Relaxed structures from a DFT study of gaseous HfI(NMe2)3; name: tris(dimethylamido)iodohafnium

They can include metastable forms and fragments. An ion may have rearranged or come apart. Learned potentials proposed many of the starting structures.

The neutral form of HfI(NMe2)3 (6 C, 18 H, 1 Hf, 1 I and 3 N atoms, singlet), relaxed in ωB97X-D3(BJ):
29
pbc="F F F"
Hf -0.438 0.366 -0.45
I -2.093 1.741 -2.151
C -2.33 -1.757 0.035
N -0.954 -1.582 -0.401
C -0.287 -2.819 -0.74
H -2.958 -2.223 -0.747
H -2.792 -0.778 0.269
H -2.4 -2.376 0.95
H -0.241 -3.507 0.125
H -0.806 -3.352 -1.56
H 0.746 -2.618 -1.064
C -0.976 0.581 2.698
N -0.57 1.114 1.418
C -0.212 2.522 1.455
H -0.167 0.663 3.449
H -1.859 1.114 3.103
H -1.236 -0.485 2.601
H 0.079 2.877 0.446
H 0.648 2.714 2.126
H -1.056 3.158 1.782
C 2.689 1.047 -0.494
N 1.475 0.51 -1.067
C 1.642 -0.012 -2.413
H 3.48 0.276 -0.419
H 3.094 1.88 -1.1
H 2.495 1.427 0.521
H 1.98 0.767 -3.122
H 2.366 -0.849 -2.447
H 0.68 -0.398 -2.803

The cation of HfI(NMe2)3 (6 C, 18 H, 1 Hf, 1 I and 3 N atoms, charge +1, doublet), relaxed in ωB97X-D3(BJ):
29
pbc="F F F"
Hf 0.494 -0.806 -0.104
I 1.496 -2.956 -1.346
C 1.281 1.738 1.02
N 1.828 0.612 0.268
C 3.25 0.725 -0.024
H 1.411 2.685 0.468
H 0.195 1.605 1.189
H 1.761 1.842 2.009
H 3.596 -0.156 -0.584
H 3.456 1.626 -0.628
H 3.838 0.795 0.907
C -1.68 -2.208 1.021
N -0.772 -1.123 1.393
C -0.975 -0.635 2.748
H -1.477 -2.556 -0.013
H -1.562 -3.088 1.676
H -2.735 -1.882 1.055
H -0.244 0.149 2.99
H -0.852 -1.451 3.481
H -1.99 -0.216 2.873
C -2.095 0.672 -1.5
N -0.736 0.221 -1.651
C -0.14 0.455 -2.943
H -2.488 0.404 -0.511
H -2.729 0.232 -2.292
H -2.135 1.769 -1.63
H 0.916 0.153 -2.951
H -0.228 1.522 -3.214
H -0.685 -0.128 -3.709

The anion of HfI(NMe2)3 (6 C, 18 H, 1 Hf, 1 I and 3 N atoms, charge -1, doublet), relaxed in ωB97X-D3(BJ):
29
pbc="F F F"
Hf 0.438 -0.249 0.769
I 1.548 -0.043 3.443
C 3.069 0.711 0.006
N 1.705 1.18 -0.018
C 1.561 2.515 -0.514
H 3.109 -0.329 0.393
H 3.719 1.312 0.678
H 3.537 0.697 -1.003
H 1.922 2.622 -1.562
H 0.498 2.812 -0.5
H 2.121 3.259 0.096
C -1.072 -2.152 -1.186
N -0.026 -1.165 -1.064
C 0.711 -1.035 -2.296
H -1.79 -1.896 -2
H -1.648 -2.223 -0.249
H -0.679 -3.167 -1.417
H 0.047 -0.767 -3.15
H 1.23 -1.977 -2.587
H 1.471 -0.244 -2.208
C -2.522 0.645 0.59
N -1.544 -0.043 1.392
C -2.128 -0.625 2.576
H -3.345 -0.028 0.257
H -2.053 1.057 -0.32
H -3.001 1.49 1.135
H -2.938 -1.349 2.332
H -2.575 0.145 3.244
H -1.366 -1.156 3.166
